Relaxed surfaces of ScPt (Pm-3m)

Miller indices refer to the conventional cell with roughly a = 3.3 Å. A slab's termination, or an adsorbate's site, needn't be the most stable one. Unless it was free, the lattice is the bulk crystal's, which may come from another functional.

A (110) slab (4 Pt and 4 Sc atoms), relaxed in RPBE:
8
Lattice="3.3307 0 0 0 4.7103 0 0 0 21.9655" pbc="T T F"
Sc 0 0 7.452
Pt 1.665 2.355 7.681
Pt 1.665 0 9.762
Sc 0 2.355 9.825
Sc 0 0 12.14
Pt 1.665 2.355 12.203
Pt 1.665 0 14.284
Sc 0 2.355 14.514

A (110) slab with H added as an adsorbate (1 H, 16 Pt and 16 Sc atoms), relaxed in RPBE with the first 16 atoms held:
33
Lattice="6.6614 4.7103 0 -6.6614 4.7103 0 0 0 21.9655" pbc="T T F"
Sc 0 0 6.202
Sc -3.331 4.71 6.202
Sc 0 4.71 6.202
Sc 3.331 4.71 6.202
Pt -1.665 2.355 6.431
Pt 1.665 2.355 6.431
Pt -1.665 7.065 6.431
Pt 1.665 7.065 6.431
Pt -4.996 4.71 8.512
Pt -1.665 4.71 8.512
Pt 1.665 4.71 8.512
Pt 4.996 4.71 8.512
Sc -3.331 2.355 8.575
Sc 0 2.355 8.575
Sc 3.331 2.355 8.575
Sc 0 7.065 8.575
Sc -0.013 0.013 10.887
Pt -1.653 2.367 10.936
Sc -3.318 4.723 10.887
Sc 0.01 4.738 10.883
Sc 3.321 4.738 10.883
Pt -1.678 7.077 10.936
Pt 1.665 2.36 10.96
Pt 1.665 7.169 11.024
Pt -1.65 4.718 13.018
Pt 1.665 4.736 13.03
Pt 4.981 4.718 13.018
Pt -4.996 4.619 13.098
Sc -3.313 2.351 13.278
Sc 0.007 2.375 13.263
Sc 3.324 2.375 13.263
Sc -0.018 7.062 13.278
H 1.665 1.219 14.275

A (110) slab with H added as an adsorbate (1 H, 16 Pt and 16 Sc atoms), relaxed in RPBE with the first 16 atoms held:
33
Lattice="6.6614 4.7103 0 -6.6614 4.7103 0 0 0 21.9655" pbc="T T F"
Sc 0 0 6.202
Sc -3.331 4.71 6.202
Sc 0 4.71 6.202
Sc 3.331 4.71 6.202
Pt -1.665 2.355 6.431
Pt 1.665 2.355 6.431
Pt -1.665 7.065 6.431
Pt 1.665 7.065 6.431
Pt -4.996 4.71 8.512
Pt -1.665 4.71 8.512
Pt 1.665 4.71 8.512
Pt 4.996 4.71 8.512
Sc -3.331 2.355 8.575
Sc 0 2.355 8.575
Sc 3.331 2.355 8.575
Sc 0 7.065 8.575
Sc -0.006 0.004 10.892
Pt -1.645 2.355 10.939
Sc -3.325 4.714 10.892
Sc -0.006 4.707 10.892
Sc 3.337 4.707 10.892
Pt -1.686 7.065 10.939
Pt 1.665 7.065 10.899
Pt 1.665 2.355 10.986
Pt -4.996 4.586 12.992
Pt -1.665 4.71 13.034
Pt 4.996 4.71 13.034
Pt 1.665 4.835 12.992
Sc -3.298 2.355 13.241
Sc -0.033 7.065 13.241
Sc 0.085 2.355 13.373
Sc 3.245 2.355 13.373
H 1.665 2.355 14.611

A (110) slab with H added as an adsorbate (1 H, 16 Pt and 16 Sc atoms), relaxed in RPBE with the first 16 atoms held:
33
Lattice="6.6614 4.7103 0 -6.6614 4.7103 0 0 0 21.9655" pbc="T T F"
Sc 0 0 6.202
Sc -3.331 4.71 6.202
Sc 0 4.71 6.202
Sc 3.331 4.71 6.202
Pt -1.665 2.355 6.431
Pt 1.665 2.355 6.431
Pt -1.665 7.065 6.431
Pt 1.665 7.065 6.431
Pt -4.996 4.71 8.512
Pt -1.665 4.71 8.512
Pt 1.665 4.71 8.512
Pt 4.996 4.71 8.512
Sc -3.331 2.355 8.575
Sc 0 2.355 8.575
Sc 3.331 2.355 8.575
Sc 0 7.065 8.575
Pt -1.665 2.355 10.943
Sc -3.295 4.71 10.87
Sc 0.027 4.71 10.893
Sc 3.303 4.71 10.893
Sc 6.626 4.71 10.87
Pt -1.665 7.065 10.943
Pt 1.665 2.266 11.014
Pt 1.665 7.154 11.014
Pt -1.611 4.71 13.019
Pt 4.942 4.71 13.019
Pt -4.996 4.71 13.136
Pt 1.665 4.71 13.053
Sc -0.012 2.33 13.274
Sc -3.319 2.381 13.274
Sc -3.319 7.04 13.274
Sc -0.012 7.091 13.274
H -4.996 4.71 14.771

A (110) slab with S added as an adsorbate (16 Pt, 1 S and 16 Sc atoms), relaxed in RPBE with the first 16 atoms held:
33
Lattice="6.6614 4.7103 0 -6.6614 4.7103 0 0 0 21.9655" pbc="T T F"
Sc 0 0 6.202
Sc -3.331 4.71 6.202
Sc 0 4.71 6.202
Sc 3.331 4.71 6.202
Pt -1.665 2.355 6.431
Pt 1.665 2.355 6.431
Pt -1.665 7.065 6.431
Pt 1.665 7.065 6.431
Pt -4.996 4.71 8.512
Pt -1.665 4.71 8.512
Pt 1.665 4.71 8.512
Pt 4.996 4.71 8.512
Sc -3.331 2.355 8.575
Sc 0 2.355 8.575
Sc 3.331 2.355 8.575
Sc 0 7.065 8.575
Sc -0.003 0.006 10.898
Pt -1.663 2.34 10.924
Sc -3.328 4.716 10.898
Sc 0 4.706 10.875
Sc 3.33 4.706 10.875
Pt -1.668 7.05 10.924
Pt 1.665 2.341 10.97
Pt 1.665 7.136 10.966
Pt -1.634 4.692 13
Pt 4.965 4.692 13
Pt 1.665 4.752 12.988
Pt -4.996 4.424 13.094
Sc -0.027 7.017 13.26
Sc 3.358 7.017 13.26
Sc 0.028 2.364 13.357
Sc 3.302 2.364 13.357
S 1.665 1.292 14.924

A (110) slab with S added as an adsorbate (16 Pt, 1 S and 16 Sc atoms), relaxed in RPBE with the first 16 atoms held:
33
Lattice="6.6614 4.7103 0 -6.6614 4.7103 0 0 0 21.9655" pbc="T T F"
Sc 0 0 6.202
Sc -3.331 4.71 6.202
Sc 0 4.71 6.202
Sc 3.331 4.71 6.202
Pt -1.665 2.355 6.431
Pt 1.665 2.355 6.431
Pt -1.665 7.065 6.431
Pt 1.665 7.065 6.431
Pt -4.996 4.71 8.512
Pt -1.665 4.71 8.512
Pt 1.665 4.71 8.512
Pt 4.996 4.71 8.512
Sc -3.331 2.355 8.575
Sc 0 2.355 8.575
Sc 3.331 2.355 8.575
Sc 0 7.065 8.575
Sc 0.001 0.013 10.9
Pt -1.679 2.355 10.907
Sc -3.331 4.723 10.9
Sc 0.001 4.697 10.9
Sc 3.33 4.697 10.9
Pt -1.652 7.065 10.907
Pt 1.665 7.065 10.94
Pt 1.665 2.355 11.011
Pt -4.996 4.569 13.037
Pt -1.665 4.71 13.017
Pt 4.996 4.71 13.017
Pt 1.665 4.852 13.037
Sc -3.312 2.355 13.255
Sc -0.019 7.065 13.255
Sc 0.009 2.355 13.406
Sc 3.321 2.355 13.406
S 1.665 2.355 15.177
